Relaxed crystal structures

HeY2O3 (Ia-3), no spin, relaxed in r2SCAN:
{"group": "Ia-3", "cell": {"a": 10.706}, "sites": [["Y", "8b", 0.25, 0.25, 0.25], ["Y", "24d", 0.9638, 0, 0.25], ["O", "48e", 0.3875, 0.1511, 0.3816], ["He", "16c", 0.1153, 0.1153, 0.1153]]}

Y2(CN2)3 (C2/m), relaxed in r2SCANh:
{"group": "C2/m", "cell": {"a": 14.279, "b": 3.777, "c": 5.209, "beta": 95.91}, "sites": [["Y", "4i", 0.1342, 0, 0.5705], ["C", "2a", 0, 0, 0], ["C", "4i", 0.3284, 0, 0.9055], ["N", "4i", 0.0119, 0, 0.2351], ["N", "4i", 0.31, 0, 0.6682], ["N", "4i", 0.3434, 0, 0.1371]]}
